Relaxed surfaces of Ni2V2CuLiO8 (C2/m)

Miller indices refer to the conventional cell with roughly a = 8.5 Å, b = 5.6 Å, c = 12.2 Å, beta = 90.1°. A slab's termination, or an adsorbate's site, needn't be the most stable one. Unless it was free, the lattice is the bulk crystal's, which may come from another functional.

A (100) slab (4 Cu, 4 Li, 8 Ni, 32 O and 8 V atoms), relaxed in r2SCAN+rVV10:
56
Lattice="5.5886 0 0 0 12.2399 0 0 0 23.3275" pbc="T T F"
O 0 0.236 7.185
O 0 8.953 7.215
Cu 0 10.715 7.308
O 0 2.905 7.354
O 0 6.289 7.362
Li 0 4.596 7.946
V 0 1.534 8.228
V 0 7.651 8.252
O 1.482 1.519 9.312
O 4.107 1.519 9.312
O 1.428 7.658 9.377
O 4.16 7.658 9.377
O 1.433 4.597 9.638
O 4.156 4.597 9.638
Ni 2.794 0.006 9.658
Ni 2.794 3.025 9.666
Ni 2.794 6.172 9.681
Ni 2.794 9.154 9.675
O 1.454 10.701 9.687
O 4.134 10.701 9.687
V 0 4.598 10.673
V 0 10.698 10.68
Cu 0 1.524 10.804
Li 0 7.657 10.861
O 2.794 0.177 11.626
O 2.794 2.899 11.634
O 2.794 6.288 11.648
O 2.794 9 11.644
O 0 3.239 11.683
O 0 5.951 11.68
O 0 9.339 11.693
O 0 12.062 11.702
Li 2.794 4.582 12.467
Cu 2.794 10.715 12.524
V 2.794 1.54 12.647
V 2.794 7.64 12.655
O 1.34 1.538 13.64
O 4.249 1.538 13.64
Ni 0 6.066 13.647
Ni 0 3.085 13.652
O 1.362 7.641 13.689
O 4.227 7.641 13.689
Ni 0 9.214 13.662
Ni 0 12.233 13.67
O 1.366 4.58 13.95
O 4.223 4.58 13.95
O 1.313 10.72 14.015
O 4.276 10.72 14.015
V 2.794 4.587 15.076
V 2.794 10.705 15.1
Li 2.794 7.642 15.382
Cu 2.794 1.523 16.019
O 2.794 5.95 15.965
O 2.794 9.333 15.974
O 2.794 3.286 16.113
O 2.794 12.002 16.143

A (100) slab with CO added as an adsorbate (1 C, 4 Cu, 4 Li, 8 Ni, 33 O and 8 V atoms), relaxed in r2SCAN+rVV10 with the first 36 atoms held:
58
Lattice="5.5886 0 0 0 12.2399 0 0 0 23.3275" pbc="T T F"
O 0 0.236 5.935
O 0 8.953 5.965
O 0 2.905 6.104
O 0 6.289 6.112
Cu 0 10.715 6.058
Li 0 4.596 6.696
V 0 1.534 6.978
V 0 7.651 7.002
O 1.482 1.519 8.062
O 4.107 1.519 8.062
O 1.428 7.658 8.127
O 4.16 7.658 8.127
Ni 2.794 0.006 8.408
Ni 2.794 3.025 8.416
O 1.433 4.597 8.388
O 4.156 4.597 8.388
Ni 2.794 6.172 8.431
Ni 2.794 9.154 8.425
O 1.454 10.701 8.437
O 4.134 10.701 8.437
V 0 4.598 9.423
V 0 10.698 9.43
Cu 0 1.524 9.554
Li 0 7.657 9.611
O 2.794 0.177 10.376
O 2.794 2.899 10.384
O 0 3.239 10.433
O 0 5.951 10.43
O 2.794 6.288 10.398
O 2.794 9 10.394
O 0 9.339 10.443
O 0 12.062 10.452
Li 2.794 4.582 11.217
Cu 2.794 10.715 11.274
V 2.794 1.54 11.397
V 2.794 7.64 11.405
O 1.331 1.537 12.341
O 4.25 1.538 12.43
Ni 0.02 3.089 12.403
Ni 0.011 6.071 12.392
O 1.36 7.64 12.437
O 4.231 7.64 12.439
Ni 0.014 9.208 12.408
Ni 0.021 12.227 12.421
O 1.378 4.572 12.693
O 4.236 4.588 12.67
O 4.296 10.71 12.732
O 1.325 10.725 12.757
V 2.823 4.526 13.801
V 2.826 10.768 13.822
Li 2.845 7.644 14.279
Cu 4.035 1.532 14.601
O 2.882 3.103 14.648
O 2.89 12.191 14.667
O 2.821 5.856 14.759
O 2.825 9.428 14.767
C 5.558 1.52 15.539
O 0.824 1.509 16.282

A (100) slab (4 Cu, 4 Li, 8 Ni, 32 O and 8 V atoms), relaxed in r2SCAN+rVV10 with the first 36 atoms held:
56
Lattice="5.5886 0 0 0 12.2399 0 0 0 23.3275" pbc="T T F"
O 0 0.236 5.935
O 0 8.953 5.965
O 0 2.905 6.104
O 0 6.289 6.112
Cu 0 10.715 6.058
Li 0 4.596 6.696
V 0 1.534 6.978
V 0 7.651 7.002
O 1.482 1.519 8.062
O 4.107 1.519 8.062
O 1.428 7.658 8.127
O 4.16 7.658 8.127
Ni 2.794 0.006 8.408
Ni 2.794 3.025 8.416
O 1.433 4.597 8.388
O 4.156 4.597 8.388
Ni 2.794 6.172 8.431
Ni 2.794 9.154 8.425
O 1.454 10.701 8.437
O 4.134 10.701 8.437
V 0 4.598 9.423
V 0 10.698 9.43
Cu 0 1.524 9.554
Li 0 7.657 9.611
O 2.794 0.177 10.376
O 2.794 2.899 10.384
O 0 3.239 10.433
O 0 5.951 10.43
O 2.794 6.288 10.398
O 2.794 9 10.394
O 0 9.339 10.443
O 0 12.062 10.452
Li 2.794 4.582 11.217
Cu 2.794 10.715 11.274
V 2.794 1.54 11.397
V 2.794 7.64 11.405
O 1.339 1.538 12.389
O 4.249 1.537 12.389
Ni 5.587 3.085 12.402
Ni 5.579 6.068 12.388
O 4.254 7.641 12.372
Ni 5.58 9.213 12.403
Ni 5.588 12.232 12.42
O 1.356 7.641 12.463
O 1.364 4.581 12.703
O 4.219 4.58 12.696
O 1.311 10.719 12.767
O 4.275 10.719 12.761
V 2.794 4.592 13.822
V 2.794 10.698 13.845
Li 2.36 7.64 14.246
O 2.792 5.96 14.708
O 2.791 9.319 14.711
Cu 2.796 1.52 14.759
O 2.798 3.285 14.854
O 2.798 11.996 14.888

A (100) slab (4 Cu, 4 Li, 8 Ni, 32 O and 8 V atoms), relaxed in HSE06+D4 with the first 36 atoms held:
56
Lattice="5.5886 0 0 0 12.2399 0 0 0 23.3275" pbc="T T F"
O 0 0.236 5.935
O 0 8.953 5.965
O 0 2.905 6.104
O 0 6.289 6.112
Cu 0 10.715 6.058
Li 0 4.596 6.696
V 0 1.534 6.978
V 0 7.651 7.002
O 1.482 1.519 8.062
O 4.107 1.519 8.062
O 1.428 7.658 8.127
O 4.16 7.658 8.127
Ni 2.794 0.006 8.408
Ni 2.794 3.025 8.416
O 1.433 4.597 8.388
O 4.156 4.597 8.388
Ni 2.794 6.172 8.431
Ni 2.794 9.154 8.425
O 1.454 10.701 8.437
O 4.134 10.701 8.437
V 0 4.598 9.423
V 0 10.698 9.43
Cu 0 1.524 9.554
Li 0 7.657 9.611
O 2.794 0.177 10.376
O 2.794 2.899 10.384
O 0 3.239 10.433
O 0 5.951 10.43
O 2.794 6.288 10.398
O 2.794 9 10.394
O 0 9.339 10.443
O 0 12.062 10.452
Li 2.794 4.582 11.217
Cu 2.794 10.715 11.274
V 2.794 1.54 11.397
V 2.794 7.64 11.405
O 1.358 1.538 12.373
O 4.23 1.538 12.373
Ni 0 3.084 12.408
Ni 0 6.056 12.407
O 1.382 7.64 12.429
O 4.206 7.64 12.429
Ni 0 9.234 12.429
Ni 0 12.225 12.433
O 1.378 4.577 12.726
O 4.211 4.577 12.726
O 1.321 10.723 12.833
O 4.267 10.723 12.833
V 2.794 4.586 13.84
V 2.794 10.7 13.891
Li 2.794 7.641 14.144
O 2.794 5.945 14.708
O 2.794 9.327 14.735
Cu 2.794 1.514 14.893
O 2.794 3.305 14.868
O 2.794 11.965 14.941

A (100) slab with CO added as an adsorbate (1 C, 4 Cu, 4 Li, 8 Ni, 33 O and 8 V atoms), relaxed in HSE06+D4 with the first 36 atoms held:
58
Lattice="5.5886 0 0 0 12.2399 0 0 0 23.3275" pbc="T T F"
O 0 0.236 5.935
O 0 8.953 5.965
O 0 2.905 6.104
O 0 6.289 6.112
Cu 0 10.715 6.058
Li 0 4.596 6.696
V 0 1.534 6.978
V 0 7.651 7.002
O 1.482 1.519 8.062
O 4.107 1.519 8.062
O 1.428 7.658 8.127
O 4.16 7.658 8.127
Ni 2.794 0.006 8.408
Ni 2.794 3.025 8.416
O 1.433 4.597 8.388
O 4.156 4.597 8.388
Ni 2.794 6.172 8.431
Ni 2.794 9.154 8.425
O 1.454 10.701 8.437
O 4.134 10.701 8.437
V 0 4.598 9.423
V 0 10.698 9.43
Cu 0 1.524 9.554
Li 0 7.657 9.611
O 2.794 0.177 10.376
O 2.794 2.899 10.384
O 0 3.239 10.433
O 0 5.951 10.43
O 2.794 6.288 10.398
O 2.794 9 10.394
O 0 9.339 10.443
O 0 12.062 10.452
Li 2.794 4.582 11.217
Cu 2.794 10.715 11.274
V 2.794 1.54 11.397
V 2.794 7.64 11.405
O 1.351 1.538 12.332
O 4.222 1.538 12.426
Ni 0.011 3.091 12.404
Ni 0.002 6.063 12.403
O 1.383 7.64 12.437
O 4.212 7.641 12.418
Ni 0.002 9.226 12.423
Ni 0.011 12.219 12.427
O 1.375 4.576 12.703
O 4.213 4.583 12.709
O 1.317 10.723 12.804
O 4.273 10.717 12.811
V 2.795 4.542 13.815
V 2.795 10.756 13.858
Li 2.737 7.649 14.282
O 2.805 3.157 14.688
O 2.78 5.872 14.748
O 2.808 12.141 14.73
Cu 3.903 1.53 14.772
O 2.78 9.418 14.78
C 5.448 1.534 15.716
O 0.701 1.535 16.46
